Relaxed structures: P42/mnm MnF2(101) on P42/mnm SnO2(101)

1 cell of MnF2(101) on 1 of SnO2(101), with [010] along [010]; the film is strained by −1.7% and −2.0% in the plane and +2.1% along its normal. The learned potential PET-MAD placed the film on the substrate, for up to three pairs of terminations. DFT then relaxed up to 6 Å on each side of the interface, with the rest of the substrate held and the rest of the film rigid, and the same atoms of each slab alone.

The interface (28 F, 14 Mn, 28 O and 14 Sn atoms), relaxed in r2SCAN+rVV10:
84
Lattice="4.7519 0 0 0 5.7317 0 0 0 50.4" pbc="T T F"
O 0.876 0.989 6.754
O 1.494 3.851 6.753
Sn 2.195 2.227 7.626
Sn 0.182 5.092 7.627
O 3.286 0.513 8.325
O 3.84 3.379 8.327
O 1.455 2.027 9.508
O 0.92 4.892 9.509
Sn 2.407 0.357 10.233
Sn 4.72 3.222 10.234
O 3.825 1.568 11.055
O 3.3 4.433 11.053
O 1.452 0.232 12.082
O 0.923 3.098 12.082
Sn 0 1.436 12.894
Sn 2.376 4.302 12.894
O 3.3 2.64 13.706
O 3.828 5.506 13.706
O 0.923 1.306 14.739
O 1.452 4.172 14.739
Sn 2.376 2.51 15.551
Sn 0 5.376 15.551
O 3.3 0.848 16.363
O 3.828 3.714 16.363
O 1.452 2.38 17.396
O 0.923 5.246 17.396
Sn 2.376 0.718 18.208
Sn 0 3.584 18.208
O 3.828 1.922 19.02
O 3.3 4.788 19.02
O 1.447 0.586 20.042
O 0.93 3.451 20.041
Sn 0.019 1.798 20.855
Sn 2.357 4.663 20.855
O 3.814 0.144 21.625
O 3.313 3.009 21.625
O 0.935 1.64 22.716
O 1.442 4.506 22.716
Sn 2.455 2.828 23.468
Sn 4.673 5.694 23.468
O 3.342 1.231 24.32
O 3.787 4.097 24.321
F 1.486 2.799 25.328
F 0.889 5.666 25.329
Mn 2.473 1.009 26.181
Mn 4.655 3.875 26.181
F 3.807 2.237 27.126
F 3.322 5.104 27.126
F 1.45 0.946 28.07
F 0.929 3.812 28.07
Mn 0.029 2.138 28.99
Mn 2.35 5.004 28.99
F 3.827 0.45 29.835
F 3.304 3.316 29.836
F 0.932 2.006 30.908
F 1.445 4.872 30.908
Mn 0.001 0.331 31.752
Mn 2.377 3.197 31.752
F 3.308 1.522 32.595
F 3.821 4.388 32.595
F 0.932 0.193 33.684
F 1.445 3.059 33.684
Mn 2.377 1.384 34.527
Mn 0.001 4.25 34.527
F 3.821 2.575 35.371
F 3.308 5.44 35.371
F 1.445 1.245 36.459
F 0.932 4.111 36.459
Mn 0.001 2.436 37.303
Mn 2.377 5.302 37.303
F 3.821 0.761 38.146
F 3.308 3.627 38.146
F 0.932 2.297 39.235
F 1.445 5.163 39.235
Mn 0.001 0.623 40.078
Mn 2.377 3.488 40.078
F 3.308 1.813 40.922
F 3.821 4.679 40.922
F 0.932 0.484 42.01
F 1.445 3.35 42.01
Mn 2.377 1.675 42.854
Mn 0.001 4.541 42.854
F 3.308 0 43.697
F 3.821 2.866 43.697

The strained slab of P42/mnm MnF2(101) alone (28 F and 14 Mn atoms), relaxed in r2SCAN+rVV10:
42
Lattice="4.7519 0 0 0 5.7317 0 0 0 32" pbc="T T F"
F 1.487 2.75 6.925
F 0.891 5.616 6.925
Mn 2.271 1.097 7.711
Mn 0.106 3.962 7.711
F 3.844 2.236 8.473
F 3.284 5.101 8.473
F 1.481 0.958 9.659
F 0.896 3.824 9.659
Mn 4.728 2.108 10.445
Mn 2.401 4.974 10.445
F 3.834 0.422 11.301
F 3.295 3.288 11.301
F 0.933 1.997 12.381
F 1.445 4.863 12.381
Mn 0.001 0.322 13.224
Mn 2.377 3.188 13.224
F 3.309 1.513 14.068
F 3.821 4.379 14.068
F 0.933 0.184 15.156
F 1.445 3.05 15.156
Mn 2.377 1.375 16
Mn 0.001 4.24 16
F 3.821 2.566 16.844
F 3.309 5.431 16.844
F 1.445 1.236 17.932
F 0.933 4.102 17.932
Mn 0.001 2.427 18.776
Mn 2.377 5.293 18.776
F 3.821 0.752 19.619
F 3.309 3.618 19.619
F 0.933 2.288 20.708
F 1.445 5.154 20.708
Mn 0.001 0.613 21.551
Mn 2.377 3.479 21.551
F 3.309 1.804 22.395
F 3.821 4.67 22.395
F 0.933 0.475 23.483
F 1.445 3.341 23.483
Mn 2.377 1.666 24.327
Mn 0.001 4.532 24.327
F 3.821 2.857 25.17
F 3.309 5.723 25.17
